Relaxed structures from a DFT study of the aqueous oxidation of the Ga-P bond of Ga(OH)2(H2O)-PH2 (a cluster model of GaP) by HO2⁻; 3 further explicit waters, multistep oxidation

They can include metastable forms and fragments. Learned potentials proposed many of the starting structures.

The reactants' complex (1 Ga, 13 H, 8 O and 1 P atoms, charge -1, singlet), relaxed in B3LYP-D4 in a continuum of water:
23
pbc="F F F"
O 1.448 -0.034 -1.519
Ga 0.221 1.192 -0.775
O -1.436 0.592 -1.441
O -2.017 -1.789 -0.311
P 0.884 3.414 -1.145
O 1.985 -1.154 1.317
O 3.037 -0.568 0.511
O -1.66 -0.756 2.267
O 0.213 0.785 1.1
O 0.575 -2.727 -0.624
H 1.064 -0.931 -1.532
H -2.132 1.252 -1.312
H -2 -1.541 0.641
H -1.865 -0.918 -0.768
H 0.41 3.462 -2.485
H -0.301 3.976 -0.595
H 2.539 -0.344 -0.341
H -2.405 -0.2 2.54
H -0.998 -0.127 1.87
H 1.307 -0.408 1.36
H 0.438 1.562 1.634
H -0.364 -2.446 -0.503
H 1.056 -2.291 0.111

The products' complex (1 Ga, 13 H, 8 O and 1 P atoms, charge -1, singlet), relaxed in B3LYP-D4 in a continuum of water:
23
pbc="F F F"
O 1.179 1.178 -1.342
Ga 0.46 -0.521 -1.561
O 0.744 -1.296 -3.22
O 0.908 2.423 1.05
P 1.226 -3.131 0.023
O 1.299 -1.514 -0.193
O 0.861 -0.136 2.163
O -1.89 2.629 1.298
O -1.378 -0.48 -1.256
O -1.851 -0.098 1.388
H 0.957 1.756 -2.087
H 1.689 -1.411 -3.399
H 1.09 -0.653 1.355
H -0.054 2.601 1.146
H 1.604 -3.625 -1.265
H -0.157 -3.41 -0.224
H 0.953 0.801 1.871
H -2.195 2.971 2.151
H 0.996 2.016 0.148
H -1.965 1.641 1.372
H -1.811 -1.275 -1.602
H -1.72 -0.281 0.42
H -0.946 -0.185 1.766

An intermediate (1 Ga, 13 H, 8 O and 1 P atoms, charge -1, singlet), relaxed in B3LYP-D4 in a continuum of water:
23
pbc="F F F"
O -1.35 -1.206 0.367
Ga 0.421 -1.609 -0.091
O 1.402 -1.541 1.509
O 0.429 -3.292 -0.882
P 1.203 0.111 -1.555
O -1.19 2.601 -0.433
O 1.305 1.524 -0.952
O -1.306 1.072 1.922
O -2.519 0.359 -1.582
O 1.502 1.187 1.832
H -1.818 -1.97 0.737
H 2.283 -1.929 1.397
H 1.324 -3.563 -1.133
H -0.28 2.3 -0.667
H 0.43 0.12 -2.74
H 2.449 -0.297 -2.089
H 1.497 1.428 0.877
H -1.335 2.181 0.446
H -1.393 0.224 1.42
H -2.16 -0.279 -0.921
H -2.122 1.21 -1.297
H -0.331 1.169 2.026
H 1.559 0.198 1.808

An intermediate (1 Ga, 13 H, 8 O and 1 P atoms, charge -1, singlet), relaxed in B3LYP-D4 in a continuum of water:
23
pbc="F F F"
O -0.432 1.532 -0.62
Ga -0.955 -0.23 -1.038
O 0.444 -0.772 -2.165
O 2.847 0.098 -1.398
P -3.199 -0.411 -1.72
O -0.828 -1.277 0.579
O 0.393 -2.056 0.708
O 2.265 -0.2 1.279
O -1.205 -0.12 2.956
O 0.493 1.837 1.892
H -1.16 2.152 -0.773
H 0.427 -1.725 -2.339
H 2.908 1.016 -1.701
H 1.957 -0.224 -1.72
H -3.005 0.284 -2.945
H -3.034 -1.699 -2.301
H 1.078 -1.374 0.958
H 1.715 0.578 1.542
H 2.542 -0.013 0.35
H -1.123 -0.573 2.069
H -2.139 0.127 3.028
H 0.137 1.788 0.963
H -0.124 1.261 2.398

An intermediate (1 Ga, 13 H, 8 O and 1 P atoms, charge -1, singlet), relaxed in B3LYP-D4 in a continuum of water:
23
pbc="F F F"
O 0.021 -2.988 2.06
Ga -0.011 -1.566 0.87
O 0.072 0.104 1.728
O -1.386 -1.647 -0.331
P 2.127 -1.81 -0.28
O -0.139 2.237 -1.983
O 2.777 -0.453 -0.799
O -2.245 1.567 1.195
O -2.074 0.74 -1.323
O 1.54 1.572 -0.01
H -0.876 -3.293 2.262
H 0.491 0.042 2.6
H -0.44 3.154 -1.901
H -1.638 -0.756 -0.719
H 2.058 -2.657 -1.402
H 3.113 -2.461 0.487
H 2.269 0.423 -0.491
H -2.272 1.295 0.228
H -1.455 1.086 1.524
H -0.971 1.65 -1.757
H -2.84 0.745 -1.913
H 0.967 1.155 0.688
H 0.913 1.86 -0.735
